Relaxed point defects in As5In6Te2K (P-4m2)

Each is one defect in a periodic cell, named by the atoms that it adds and removes. Nearby atoms may have rearranged, and its site needn't be the most stable one. Unless it was free, the lattice is the bulk crystal's, which may come from another functional.

One interstitial As atom (As26In30K5Te10, charge +1), loosely relaxed in r2SCAN:
71
Lattice="8.6793 -4.3396 0 4.3396 8.6793 0 4.3396 0 22.8954" pbc="T T T"
As 8.68 -4.312 0.005
As 4.341 0.009 0.002
As 8.678 4.344 0.001
As 4.341 4.361 0.006
In 2.172 0.006 1.516
In 6.514 0.006 1.506
In 10.849 0.008 1.515
In 6.511 4.34 1.515
In 10.847 4.347 1.509
As 6.509 -2.163 3.01
As 2.173 2.176 3.015
As 6.502 2.166 3.017
As 10.854 2.181 3.015
As 6.508 6.511 3.013
In 8.678 -2.199 4.513
In 4.337 2.175 4.528
In 8.678 2.162 4.509
In 4.341 6.493 4.523
In 8.682 6.531 4.511
As 4.306 0.013 6.041
As 8.696 -0.022 5.996
As 4.338 4.336 6.047
As 8.66 4.35 5.99
As 13.048 4.316 6.038
In 10.839 -0.095 7.534
In 6.519 0.048 7.46
In 10.834 4.276 7.455
In 6.52 4.422 7.527
In 2.166 -0.008 7.601
Te 6.501 -2.18 9.164
Te 10.751 2.105 9.245
Te 6.591 2.226 9.244
Te 10.857 -2.2 9.404
Te 6.494 6.519 9.394
K 4.959 0.041 11.108
K 12.432 4.284 11.085
K 4.337 4.33 11.244
K 8.707 -0.052 11.32
K 8.645 4.39 11.321
As 15.198 4.393 12.43
Te 10.844 2.071 13.515
Te 6.524 2.306 13.515
Te 10.855 6.511 13.499
Te 10.86 -2.045 13.725
Te 6.502 6.472 13.715
In 8.685 2.203 15.312
In 8.555 -2.136 15.402
In 4.479 2.213 15.409
In 12.888 2.205 15.41
In 8.802 6.545 15.395
As 8.7 4.352 16.848
As 4.367 0.036 16.869
As 13.022 0.036 16.894
As 8.657 0.055 16.851
As 12.993 4.374 16.877
In 6.519 0.041 18.412
In 10.828 0.012 18.382
In 6.534 4.384 18.384
In 10.835 4.358 18.411
In 15.193 4.371 18.365
As 10.843 -2.152 19.878
As 6.516 2.214 19.889
As 10.847 2.179 19.886
As 15.206 2.209 19.874
As 10.85 6.538 19.889
In 8.678 -2.163 21.404
In 13.019 -2.144 21.395
In 8.683 2.189 21.41
In 13.028 2.185 21.385
In 8.686 6.538 21.408
As 13.024 0.022 22.893

One interstitial As atom (As26In30K5Te10, charge +3), relaxed in r2SCAN:
71
Lattice="8.6793 -4.3396 0 4.3396 8.6793 0 4.3396 0 22.8954" pbc="T T T"
In 2.179 0.016 1.436
In 6.501 -0.015 1.436
In 10.843 0.015 1.431
In 10.854 4.324 1.428
In 6.506 4.339 1.455
As 6.51 -2.195 2.965
As 6.476 2.148 2.977
As 2.164 2.194 2.967
As 10.846 2.171 3.012
As 6.537 6.531 2.975
In 8.676 -2.169 4.419
In 8.644 2.215 4.428
In 4.368 6.468 4.428
In 4.306 2.228 4.455
In 8.706 6.449 4.452
As 4.341 -0.001 5.896
As 8.585 4.307 6.033
As 4.431 4.375 6.031
As 8.675 -0.013 6.124
As 13.023 4.355 6.127
In 2.32 -0.237 7.495
In 6.363 0.237 7.495
In 10.986 0.218 7.512
In 10.71 4.124 7.512
In 6.507 4.342 7.663
As 8.679 -2.171 7.797
Te 6.425 -2.151 9.245
Te 10.932 -2.19 9.245
Te 6.299 2.188 9.452
Te 10.84 2.171 9.479
Te 6.711 6.493 9.453
K 8.644 0.052 11.718
K 13.053 4.291 11.717
K 4.341 -0.004 11.849
K 13.045 0.065 11.76
K 8.657 4.285 11.759
Te 10.848 -2.138 13.522
Te 10.856 6.482 13.526
Te 6.506 2.174 13.58
Te 10.847 2.173 13.574
Te 6.51 6.511 13.58
In 8.684 -2.169 15.324
In 4.322 2.181 15.348
In 8.695 6.502 15.345
In 8.678 2.167 15.365
In 13.017 2.175 15.365
As 4.339 0.001 16.826
As 8.676 -0.012 16.835
As 13.013 0.002 16.845
As 8.679 4.342 16.843
As 13.025 4.353 16.835
In 6.504 0.001 18.336
In 10.842 -0.003 18.344
In 6.508 4.342 18.344
In 10.854 4.344 18.334
In 15.196 4.341 18.339
As 6.511 2.17 19.848
As 10.848 2.174 19.839
As 15.19 2.172 19.848
As 10.851 6.51 19.84
As 10.852 -2.172 19.852
In 8.677 -2.171 21.335
In 13.022 -2.17 21.342
In 8.683 2.173 21.333
In 13.013 2.175 21.331
In 8.686 6.505 21.332
As 8.68 0.001 22.849
As 13.012 0.01 22.855
As 8.679 4.341 22.863
As 13.013 4.339 22.865
As 8.688 8.669 22.856

One interstitial As atom (As26In30K5Te10, charge -1), loosely relaxed in r2SCAN:
71
Lattice="8.6793 -4.3396 0 4.3396 8.6793 0 4.3396 0 22.8954" pbc="T T T"
In 2.074 -0.015 1.503
In 6.411 0.008 1.498
In 10.748 -0.006 1.499
In 6.404 4.341 1.501
In 10.739 4.34 1.5
As 6.385 -2.164 2.983
As 2.097 2.159 2.986
As 6.405 2.176 3
As 10.71 2.166 2.995
As 6.396 6.502 3.006
In 8.582 -2.154 4.469
In 4.201 6.471 4.511
In 8.571 6.51 4.548
In 4.25 2.161 4.552
In 8.556 2.206 4.566
As 12.838 4.335 5.945
As 8.425 -0.017 5.975
As 4.139 4.328 6.047
As 4.129 0.003 6.066
As 8.441 4.379 6.074
In 10.562 -0.089 7.524
In 10.682 4.318 7.496
In 1.895 0.08 7.574
In 6.253 0.095 7.654
In 6.201 4.254 7.733
Te 7.655 2.145 9.027
As 10.333 -2.155 9.167
Te 11.272 2.134 9.202
Te 6.511 -2.184 9.314
Te 6.615 6.536 9.341
Te 4.319 2.214 9.362
K 13.086 4.363 11.337
K 8.763 -0.057 11.436
K 8.747 4.376 11.402
K 4.381 -0.205 11.622
K 13.074 0.232 11.675
Te 10.833 -2.168 13.482
Te 6.498 2.171 13.473
Te 10.815 2.201 13.533
Te 6.5 6.534 13.59
Te 10.853 6.484 13.558
In 8.697 -2.173 15.298
In 4.329 2.17 15.256
In 8.63 2.174 15.287
In 12.974 2.189 15.323
In 8.682 6.499 15.337
As 4.303 0.016 16.803
As 8.634 0.003 16.8
As 12.97 -0.009 16.794
As 8.629 4.325 16.826
As 12.973 4.353 16.829
In 6.464 0.003 18.325
In 10.799 -0.003 18.319
In 6.447 4.34 18.33
In 10.795 4.339 18.344
In 15.149 4.343 18.325
As 10.78 -2.169 19.834
As 6.437 2.169 19.837
As 10.781 2.161 19.837
As 15.119 2.173 19.833
As 10.776 6.516 19.839
In 8.606 -2.172 21.359
In 12.943 -2.175 21.363
In 8.603 2.17 21.361
In 12.947 2.167 21.362
In 8.601 6.515 21.365
As 8.584 -0.002 22.861
As 12.925 -0.004 22.862
As 8.582 4.344 22.862
As 12.917 4.337 22.862
As 17.261 4.34 22.873

One interstitial As atom (As26In30K5Te10, charge -3), loosely relaxed in r2SCAN:
71
Lattice="8.6793 -4.3396 0 4.3396 8.6793 0 4.3396 0 22.8954" pbc="T T T"
In 10.637 0.063 1.44
In 6.198 4.224 1.431
In 6.411 -0.041 1.505
In 10.694 4.364 1.533
In 2.048 -0.008 1.6
As 2.173 2.303 2.934
As 6.518 6.338 2.874
As 6.466 2.098 3.019
As 10.833 2.197 3.007
As 6.483 -2.158 3.066
In 8.67 2.203 4.542
In 4.422 6.591 4.519
In 8.723 -2.203 4.552
In 4.431 1.847 4.747
As 2.591 -0.122 4.771
In 8.817 6.737 4.813
As 4.501 4.284 5.948
As 8.964 0.027 6.053
As 8.656 4.385 6.077
As 12.974 4.374 6.21
As 5.173 0.001 6.634
In 2.586 0.002 7.437
In 11.133 0.055 7.512
In 6.537 4.318 7.582
In 10.79 4.431 7.614
In 7.232 0.037 8.035
Te 10.962 -2.138 9.283
Te 6.6 6.544 9.317
Te 10.918 2.158 9.377
Te 6.752 2.354 9.626
Te 6.71 -2.243 9.672
K 4.428 0.064 11.147
K 13.178 4.267 11.264
K 4.369 4.363 11.304
K 8.814 0.007 11.482
K 8.783 4.45 11.45
Te 10.81 -2.198 13.498
Te 6.447 2.172 13.528
Te 10.805 2.189 13.519
Te 6.441 6.507 13.504
Te 10.796 6.547 13.542
In 8.637 -2.192 15.283
In 4.287 2.155 15.294
In 8.623 2.159 15.288
In 12.969 2.157 15.299
In 8.613 6.517 15.281
As 4.23 -0.009 16.798
As 8.609 -0.019 16.786
As 12.928 -0.015 16.803
As 8.583 4.339 16.779
As 12.928 4.328 16.802
In 6.416 -0.035 18.287
In 10.759 -0.019 18.334
In 6.423 4.321 18.319
In 10.738 4.342 18.309
In 15.087 4.338 18.333
As 10.725 -2.183 19.842
As 6.382 2.125 19.783
As 10.727 2.171 19.794
As 15.094 2.162 19.803
As 10.757 6.504 19.825
In 8.544 2.103 21.316
In 12.906 2.201 21.317
In 8.561 -2.199 21.412
In 12.911 -2.196 21.361
In 8.577 6.526 21.362
As 8.446 4.292 22.735
As 12.848 0.027 22.774
As 8.552 -0.012 22.88
As 12.841 4.301 22.888
As 17.228 4.341 22.888

One interstitial As atom (As26In30K5Te10, charge +2, atomic moments summing to 0.5 μB), loosely relaxed in r2SCAN:
71
Lattice="8.6793 -4.3396 0 4.3396 8.6793 0 4.3396 0 22.8954" pbc="T T T"
In 10.843 0.005 1.449
In 6.507 4.34 1.448
In 2.176 0.01 1.46
In 6.503 -0.01 1.458
In 10.854 4.337 1.45
As 6.53 -2.184 2.99
As 2.145 2.186 2.991
As 6.491 2.166 2.972
As 10.845 2.17 2.987
As 6.522 6.514 2.973
In 8.66 2.154 4.447
In 4.35 6.523 4.447
In 8.695 6.457 4.448
In 8.677 -2.167 4.508
In 4.318 2.221 4.45
As 4.339 -0.001 5.907
As 8.619 4.303 6.005
As 4.396 4.375 6.008
As 8.68 0.014 6.09
As 13.017 4.326 6.086
In 2.274 -0.175 7.478
In 6.402 0.172 7.482
In 10.948 0.166 7.509
In 10.749 4.174 7.502
In 6.509 4.341 7.584
As 8.679 -2.17 8.215
Te 6.272 -2.155 9.338
Te 11.086 -2.188 9.338
Te 6.306 2.189 9.399
Te 10.846 2.174 9.448
Te 6.704 6.492 9.4
K 8.647 0.064 11.644
K 13.055 4.278 11.643
K 13.041 0.071 11.704
K 8.653 4.272 11.709
K 4.338 -0.006 11.819
Te 10.84 -2.142 13.518
Te 10.865 6.487 13.519
Te 6.508 2.173 13.566
Te 10.848 2.174 13.557
Te 6.509 6.508 13.564
In 8.682 -2.169 15.322
In 4.322 2.182 15.334
In 13.014 2.176 15.349
In 8.697 6.501 15.33
In 8.682 2.165 15.35
As 4.338 0 16.813
As 8.677 -0.008 16.83
As 13.016 0.003 16.834
As 8.682 4.341 16.833
As 13.023 4.35 16.828
In 6.503 0.004 18.332
In 10.846 -0.002 18.341
In 6.511 4.342 18.34
In 10.853 4.345 18.336
In 15.194 4.34 18.335
As 10.852 -2.171 19.845
As 6.511 2.17 19.841
As 10.85 2.173 19.838
As 15.19 2.173 19.843
As 10.847 6.514 19.838
In 8.677 -2.168 21.338
In 13.022 -2.169 21.345
In 8.682 2.17 21.339
In 13.018 2.173 21.341
In 8.682 6.51 21.343
As 4.347 -0.002 22.86
As 8.679 0 22.858
As 13.012 0.005 22.859
As 8.674 4.338 22.857
As 13.02 4.344 22.86

One interstitial K atom (As25In30K6Te10, charge +1), loosely relaxed in r2SCAN:
71
Lattice="8.6793 -4.3396 0 4.3396 8.6793 0 4.3396 0 22.8954" pbc="T T T"
In 2.168 0.035 1.46
In 6.512 0.005 1.47
In 10.848 0.016 1.483
In 10.857 4.348 1.467
In 6.499 4.379 1.47
As 6.503 2.192 2.947
As 6.534 -2.17 2.978
As 2.146 2.188 2.993
As 10.869 2.191 2.991
As 6.486 6.558 2.976
In 4.339 2.237 4.442
In 8.674 2.161 4.436
In 8.679 6.536 4.423
In 8.673 -2.184 4.529
In 4.344 6.583 4.525
As 4.431 0.043 5.908
As 8.584 4.353 5.91
As 8.674 0.021 5.983
As 4.344 4.381 5.984
As 13.018 4.367 6.115
In 2.347 0.012 7.44
In 10.848 0.028 7.448
In 10.67 4.38 7.439
In 6.53 0.085 7.503
In 6.484 4.314 7.508
Te 11.026 -2.11 9.244
Te 10.684 2.165 9.247
Te 6.36 -2.087 9.251
Te 6.513 2.196 9.329
Te 6.636 6.489 9.259
K 13.018 4.388 9.832
K 8.658 -0.042 11.334
K 4.365 4.389 11.349
K 4.286 0.023 11.5
K 8.727 4.314 11.5
K 13.022 4.316 12.905
Te 6.506 2.159 13.503
Te 10.889 -2.054 13.575
Te 10.802 2.028 13.587
Te 6.543 6.339 13.594
Te 10.818 6.652 13.579
In 4.385 2.137 15.324
In 8.623 2.181 15.329
In 8.686 -2.025 15.386
In 13.01 2.002 15.395
In 8.686 6.497 15.382
As 13.016 4.331 16.728
As 4.326 -0.005 16.845
As 13.03 -0.095 16.915
As 8.66 0.072 16.911
As 8.689 4.326 16.85
In 10.887 4.328 18.31
In 15.148 4.346 18.308
In 6.471 -0.001 18.386
In 10.844 -0.002 18.4
In 6.54 4.336 18.388
As 15.18 2.192 19.84
As 10.85 6.487 19.839
As 10.832 -2.189 19.854
As 6.512 2.168 19.881
As 10.868 2.188 19.856
In 8.675 6.514 21.343
In 8.668 -2.168 21.363
In 13.008 -2.16 21.364
In 8.694 2.179 21.367
In 13.027 2.186 21.374
As 4.341 0.004 22.85
As 8.683 0.004 22.862
As 13.021 0.013 22.866
As 8.67 4.354 22.863
As 13.017 4.356 22.878

One interstitial In atom (As25In31K5Te10, charge +3), relaxed in r2SCAN:
71
Lattice="8.6793 -4.3396 0 4.3396 8.6793 0 4.3396 0 22.8954" pbc="T T T"
In 2.192 0.015 1.425
In 6.511 -0.02 1.425
In 10.852 0.018 1.419
In 6.519 4.339 1.434
In 10.872 4.325 1.424
As 6.529 -2.196 2.963
As 6.492 2.148 2.959
As 2.173 2.197 2.957
As 10.856 2.169 3.005
As 6.54 6.529 2.961
In 8.694 -2.167 4.422
In 8.649 2.18 4.416
In 4.32 2.251 4.428
In 8.714 6.432 4.425
In 4.379 6.496 4.419
As 4.35 0.004 5.83
As 8.585 4.281 6.001
As 4.458 4.397 6.009
As 8.704 -0.038 6.134
As 13.03 4.379 6.131
In 2.356 -0.225 7.465
In 6.35 0.236 7.456
In 11.033 0.219 7.498
In 10.693 4.113 7.482
In 6.524 4.34 7.655
In 8.674 -2.17 7.955
Te 6.214 -2.158 9.195
Te 11.13 -2.183 9.212
Te 6.383 2.171 9.429
Te 6.648 6.509 9.432
Te 10.865 2.175 9.46
K 8.665 0.048 11.741
K 13.065 4.295 11.747
K 13.049 0.053 11.765
K 8.681 4.302 11.772
K 4.354 -0.006 11.852
Te 10.861 -2.148 13.531
Te 10.879 6.49 13.531
Te 6.522 2.177 13.573
Te 10.865 2.174 13.565
Te 6.528 6.502 13.575
In 8.699 -2.171 15.333
In 4.34 2.179 15.346
In 8.713 6.502 15.341
In 8.696 2.166 15.357
In 13.034 2.172 15.358
As 4.357 -0.001 16.821
As 8.695 -0.007 16.833
As 13.033 0.001 16.839
As 8.697 4.341 16.835
As 13.043 4.346 16.831
In 6.523 0 18.33
In 10.863 -0.002 18.339
In 6.528 4.338 18.338
In 10.871 4.339 18.328
In 15.214 4.336 18.334
As 10.866 -2.174 19.84
As 6.524 2.167 19.841
As 10.862 2.173 19.835
As 15.204 2.169 19.844
As 10.865 6.507 19.831
In 8.69 -2.175 21.323
In 13.034 -2.171 21.331
In 8.696 2.17 21.325
In 13.027 2.177 21.326
In 8.701 6.504 21.325
As 4.361 -0.009 22.848
As 8.692 -0.004 22.84
As 13.022 0.007 22.846
As 8.69 4.337 22.853
As 13.032 4.343 22.857

One interstitial In atom (As25In31K5Te10, charge +1), loosely relaxed in r2SCAN:
71
Lattice="8.6793 -4.3396 0 4.3396 8.6793 0 4.3396 0 22.8954" pbc="T T T"
In 2.169 0.039 1.459
In 6.51 -0.002 1.464
In 10.848 0.027 1.493
In 10.864 4.345 1.469
In 6.497 4.385 1.47
As 6.495 2.19 2.935
As 6.552 -2.173 2.984
As 2.14 2.193 2.996
As 10.88 2.202 3.011
As 6.485 6.568 2.982
In 8.661 2.151 4.419
In 4.333 2.273 4.432
In 8.69 6.54 4.405
In 8.681 -2.171 4.554
In 4.358 6.604 4.555
As 4.46 0.063 5.867
As 8.536 4.348 5.879
As 8.701 0.038 5.997
As 4.364 4.4 5.995
As 13.028 4.398 6.178
In 2.417 -0.014 7.437
In 10.609 4.33 7.401
In 6.543 0.125 7.48
In 10.875 0.109 7.459
In 6.489 4.349 7.553
Te 6.209 -2.085 9.158
Te 11.091 -2.078 9.2
Te 10.77 2.226 9.29
Te 6.546 6.542 9.289
Te 6.548 2.199 9.351
In 12.993 4.739 9.524
K 8.664 -0.095 11.352
K 4.38 4.389 11.444
K 4.25 0.004 11.563
K 8.743 4.284 11.55
K 13.017 4.225 12.657
Te 6.506 2.126 13.516
Te 10.879 -2.117 13.569
Te 10.792 2.004 13.611
Te 6.553 6.333 13.62
Te 10.821 6.583 13.565
In 4.373 2.134 15.328
In 8.679 -2.093 15.355
In 13.007 2.031 15.391
In 8.618 2.153 15.354
In 8.701 6.482 15.393
As 4.331 -0.014 16.85
As 13.015 4.32 16.758
As 13.024 -0.086 16.901
As 8.656 0.018 16.894
As 8.687 4.31 16.863
In 10.881 4.315 18.327
In 15.156 4.337 18.318
In 6.479 -0.014 18.384
In 10.839 -0.015 18.385
In 6.527 4.331 18.383
As 15.176 2.182 19.849
As 10.847 6.478 19.848
As 10.836 -2.191 19.858
As 6.514 2.161 19.877
As 10.864 2.169 19.861
In 8.672 6.511 21.348
In 8.669 -2.173 21.361
In 13.013 -2.162 21.362
In 8.691 2.176 21.368
In 13.022 2.183 21.379
As 4.344 0.004 22.852
As 8.681 -0.002 22.863
As 13.025 0.011 22.873
As 8.666 4.351 22.868
As 13.019 4.356 22.886

One interstitial In atom (As25In31K5Te10, charge +2, atomic moments summing to 0.6 μB), relaxed in r2SCAN:
71
Lattice="8.6793 -4.3396 0 4.3396 8.6793 0 4.3396 0 22.8954" pbc="T T T"
In 2.188 0.011 1.44
In 6.514 -0.01 1.438
In 10.853 0.019 1.443
In 10.869 4.322 1.446
In 6.52 4.337 1.451
As 6.537 -2.188 2.966
As 2.163 2.19 2.965
As 6.5 2.153 2.966
As 10.859 2.17 3.009
As 6.538 6.524 2.964
In 4.323 2.225 4.435
In 8.714 6.452 4.433
In 8.69 -2.169 4.463
In 8.658 2.154 4.457
In 4.379 6.52 4.456
As 4.352 -0.001 5.875
As 8.593 4.306 5.991
As 4.449 4.371 5.993
As 8.701 -0.026 6.118
As 13.022 4.363 6.116
In 2.329 -0.191 7.489
In 6.374 0.193 7.49
In 11.028 0.168 7.503
In 10.696 4.168 7.5
In 6.522 4.339 7.624
In 8.688 -2.171 8.043
Te 6.144 -2.154 9.279
Te 11.231 -2.189 9.282
Te 6.49 2.181 9.422
Te 10.863 2.169 9.432
Te 6.547 6.499 9.417
K 8.676 0.046 11.673
K 13.052 0.053 11.696
K 8.672 4.304 11.701
K 13.05 4.3 11.675
K 4.35 -0.004 11.773
Te 10.861 -2.152 13.527
Te 10.877 6.496 13.529
Te 6.523 2.173 13.561
Te 10.863 2.175 13.554
Te 6.524 6.508 13.561
In 8.699 -2.17 15.325
In 4.344 2.178 15.332
In 8.696 2.166 15.342
In 13.031 2.173 15.343
In 8.707 6.503 15.328
As 4.356 0 16.814
As 8.694 -0.006 16.826
As 13.031 0.001 16.83
As 8.697 4.34 16.827
As 13.04 4.345 16.825
In 6.522 0.001 18.328
In 10.862 -0.003 18.337
In 6.526 4.34 18.333
In 10.869 4.341 18.327
In 15.212 4.337 18.33
As 10.866 -2.174 19.84
As 6.524 2.169 19.837
As 10.862 2.173 19.833
As 15.204 2.169 19.838
As 10.864 6.509 19.832
In 8.691 -2.175 21.333
In 13.034 -2.17 21.339
In 8.695 2.174 21.333
In 13.03 2.176 21.332
In 8.698 6.505 21.333
As 8.691 -0.001 22.843
As 13.027 0.007 22.848
As 4.356 -0.007 22.85
As 8.689 4.34 22.858
As 13.032 4.34 22.859

Te in place of one K atom (As25In30K4Te11, charge +1), relaxed in r2SCAN:
70
Lattice="8.6793 -4.3396 0 4.3396 8.6793 0 4.3396 0 22.8954" pbc="T T T"
As 0.034 -0.007 0.007
As 4.374 -0.01 -0.002
As 8.713 -0.008 0.002
As 4.375 4.328 0.003
As 8.714 4.337 0.007
In 2.204 -0.007 1.523
In 6.539 -0.001 1.522
In 10.881 -0.011 1.523
In 6.538 4.331 1.528
In 10.881 4.342 1.53
As 6.519 -2.164 3.034
As 2.18 2.159 3.034
As 6.52 2.163 3.037
As 10.852 2.162 3.022
As 6.519 6.504 3.03
In 8.684 -2.159 4.549
In 4.344 2.15 4.549
In 4.336 6.514 4.534
In 8.683 6.492 4.546
In 8.686 2.162 4.551
As 4.36 4.339 6.03
As 13.005 4.344 6.05
As 4.332 -0.023 6.063
As 8.71 0.005 6.077
As 8.713 4.328 6.068
In 6.517 -0.044 7.549
In 6.524 4.346 7.538
In 2.145 0.022 7.556
In 10.906 -0.007 7.576
In 10.869 4.341 7.606
Te 10.684 -2.156 9.331
Te 6.345 2.135 9.295
Te 6.288 6.518 9.284
Te 6.325 -2.185 9.401
Te 10.702 2.179 9.398
K 8.561 -0.087 11.199
K 4.032 0.041 11.247
K 12.942 0.034 11.24
K 8.189 4.33 11.163
Te 11.432 4.305 12.041
Te 10.921 -2.021 13.536
Te 6.546 2.025 13.506
Te 6.56 6.56 13.481
Te 10.95 1.974 13.592
Te 10.968 6.637 13.608
In 4.388 2.166 15.317
In 8.617 6.468 15.33
In 8.867 -2.182 15.392
In 13.205 2.144 15.374
In 8.623 2.162 15.353
As 4.401 -0.02 16.805
As 8.745 4.323 16.835
As 13.089 4.319 16.844
As 8.752 0.001 16.858
As 13.108 -0.027 16.851
In 6.557 -0.013 18.36
In 10.93 0.003 18.374
In 6.58 4.323 18.388
In 10.916 4.332 18.37
In 15.271 4.324 18.366
As 10.903 -2.179 19.86
As 6.558 2.149 19.872
As 10.905 2.168 19.872
As 15.244 2.161 19.874
As 10.895 6.501 19.864
In 8.727 -2.18 21.389
In 13.062 -2.178 21.397
In 8.728 2.158 21.394
In 13.072 2.167 21.402
In 8.727 6.501 21.404

Te in place of one K atom (As25In30K4Te11, charge -1), loosely relaxed in r2SCAN:
70
Lattice="8.6793 -4.3396 0 4.3396 8.6793 0 4.3396 0 22.8954" pbc="T T T"
As 0.009 -0.002 -0.001
As 4.328 -0.007 0.017
As 8.668 4.334 0.003
In 2.157 -0.028 1.542
In 6.498 -0.003 1.529
In 10.824 -0.005 1.49
In 6.485 4.324 1.506
In 10.851 4.315 1.499
As 6.496 -2.2 3.01
As 10.834 2.15 3.019
As 2.115 2.173 3.008
As 6.479 2.171 3.042
As 6.457 6.468 3.048
In 4.273 2.212 4.522
In 8.669 2.164 4.538
In 8.663 6.427 4.51
In 8.645 -2.201 4.558
In 4.283 6.457 4.597
As 4.223 -0.023 5.915
As 8.547 -0.01 6.026
As 4.24 4.297 6.135
As 8.703 4.298 6.074
As 12.965 4.312 6.091
In 2.151 -0.19 7.531
In 6.309 0.031 7.476
In 6.508 4.303 7.55
In 10.647 -0.018 7.608
In 10.843 4.33 7.687
Te 6.481 -2.039 9.258
Te 6.356 2.142 9.312
Te 6.5 6.386 9.34
Te 10.999 -2.361 9.397
Te 10.79 2.102 9.403
Te 13.479 4.977 10.871
K 8.766 4.324 11.435
K 8.652 -0.133 11.546
K 4.241 -0.098 11.581
K 13.051 0.152 11.597
Te 6.55 2.158 13.549
Te 10.861 6.443 13.548
Te 10.986 -2.187 13.601
Te 10.874 2.191 13.563
Te 6.566 6.511 13.594
In 8.733 -2.185 15.255
In 8.714 2.174 15.322
In 13.055 2.221 15.309
In 8.734 6.527 15.336
In 4.399 2.253 15.375
As 4.388 0.03 16.845
As 8.706 -0.02 16.81
As 8.709 4.346 16.849
As 13.054 4.369 16.846
As 13.073 0.075 16.878
In 6.547 -0.006 18.34
In 10.87 0.004 18.329
In 10.876 4.341 18.343
In 15.234 4.354 18.338
In 6.555 4.365 18.371
As 10.861 -2.16 19.866
As 6.526 2.169 19.86
As 10.851 2.168 19.861
As 15.209 2.195 19.878
As 10.872 6.508 19.87
In 8.694 -2.172 21.385
In 13.032 -2.17 21.372
In 8.683 2.158 21.378
In 13.02 2.175 21.365
In 8.699 6.514 21.378
As 12.997 0.006 22.883
As 8.665 4.332 22.883

Te in place of one K atom (As25In30K4Te11, charge -3), relaxed in r2SCAN:
70
Lattice="8.6793 -4.3396 0 4.3396 8.6793 0 4.3396 0 22.8954" pbc="T T T"
As 8.681 -4.336 0.011
In 2.178 0.016 1.527
In 6.511 0.008 1.515
In 10.847 0.001 1.509
In 6.51 4.333 1.518
In 10.838 4.331 1.519
As 6.484 -2.171 3.007
As 2.154 2.185 3.023
As 6.508 2.17 3.034
As 10.857 2.162 3.02
As 6.528 6.514 3.007
In 8.65 -2.156 4.54
In 4.363 6.504 4.537
In 4.327 2.179 4.569
In 8.685 2.168 4.571
In 8.674 6.518 4.578
As 8.596 -0.007 6.036
As 13.015 4.343 6.035
As 4.412 4.355 6.031
As 4.273 0.013 6.068
As 8.736 4.339 6.068
In 10.843 0.007 7.453
In 6.425 -0.079 7.647
In 2.107 0.027 7.639
In 10.902 4.32 7.636
In 6.579 4.402 7.638
Te 10.848 -2.073 9.27
Te 10.877 2.083 9.276
Te 6.696 -2.224 9.431
Te 6.518 2.17 9.359
Te 6.365 6.551 9.415
K 4.168 0.012 11.375
K 8.871 4.304 11.374
Te 13.002 4.364 11.362
K 8.72 -0.229 11.495
K 13.002 0.212 11.489
Te 10.902 -2.281 13.547
Te 6.516 2.154 13.537
Te 10.8 2.245 13.554
Te 10.815 6.417 13.559
Te 6.564 6.561 13.565
In 8.683 -2.235 15.24
In 13.028 2.224 15.237
In 8.686 2.094 15.329
In 4.336 2.232 15.321
In 8.693 6.506 15.345
As 8.656 -0.085 16.838
As 4.345 0.031 16.849
As 13.043 0.071 16.834
As 8.673 4.3 16.849
As 13.024 4.334 16.843
In 6.498 -0.025 18.35
In 10.851 -0.009 18.305
In 10.837 4.32 18.333
In 6.518 4.352 18.349
In 15.205 4.356 18.34
As 10.849 -2.156 19.87
As 10.847 2.149 19.854
As 6.508 2.163 19.86
As 15.2 2.186 19.872
As 10.843 6.485 19.875
In 8.677 -2.168 21.376
In 13.021 -2.174 21.376
In 8.679 2.17 21.364
In 13.016 2.164 21.358
In 8.68 6.512 21.394
As 8.678 0.008 22.888
As 13.018 0.001 22.882
As 8.68 4.332 22.89
As 13.015 4.33 22.879

Te in place of one K atom (As25In30K4Te11, charge -2, atomic moments summing to 0.6 μB), relaxed in r2SCAN:
70
Lattice="8.6793 -4.3396 0 4.3396 8.6793 0 4.3396 0 22.8954" pbc="T T T"
As 0.004 0.005 0.007
As 4.34 0.006 0.004
In 2.173 0.004 1.527
In 6.512 0.001 1.521
In 10.842 0 1.502
In 6.507 4.33 1.516
In 10.845 4.329 1.514
As 6.489 -2.179 3.016
As 2.144 2.18 3.016
As 6.507 2.168 3.031
As 10.854 2.16 3.017
As 6.511 6.503 3.018
In 8.652 -2.169 4.547
In 4.316 2.183 4.54
In 4.344 6.495 4.548
In 8.685 2.164 4.554
In 8.67 6.498 4.563
As 4.26 0.012 6.024
As 8.611 -0.005 6.029
As 4.359 4.333 6.044
As 8.726 4.322 6.064
As 13.001 4.331 6.051
In 10.81 -0.025 7.511
In 2.122 -0.04 7.611
In 6.411 -0.037 7.568
In 6.55 4.328 7.58
In 10.883 4.307 7.647
Te 10.828 -2.168 9.301
Te 10.862 2.079 9.312
Te 6.486 2.151 9.338
Te 6.487 6.455 9.35
Te 6.601 -2.158 9.351
Te 13.035 4.678 11.277
K 4.164 -0.029 11.429
K 8.882 4.296 11.397
K 8.683 -0.211 11.509
K 13.025 0.144 11.467
Te 6.528 2.142 13.547
Te 10.932 -2.254 13.573
Te 10.831 2.17 13.572
Te 10.81 6.426 13.572
Te 6.555 6.505 13.586
In 8.695 -2.207 15.24
In 4.353 2.25 15.344
In 8.684 2.153 15.33
In 13.04 2.209 15.285
In 8.703 6.551 15.357
As 8.674 -0.045 16.817
As 8.681 4.339 16.85
As 13.03 4.353 16.839
As 4.346 0.052 16.866
As 13.056 0.066 16.872
In 6.517 -0.016 18.342
In 10.849 0 18.318
In 10.85 4.332 18.334
In 15.201 4.361 18.349
In 6.535 4.353 18.37
As 10.845 -2.152 19.874
As 6.517 2.16 19.865
As 10.846 2.164 19.856
As 15.203 2.19 19.877
As 10.856 6.498 19.871
In 8.68 -2.167 21.386
In 13.023 -2.174 21.372
In 8.682 2.17 21.375
In 13.017 2.168 21.362
In 8.689 6.517 21.388
As 13.014 0 22.882
As 8.68 4.338 22.89
As 13.015 4.331 22.887
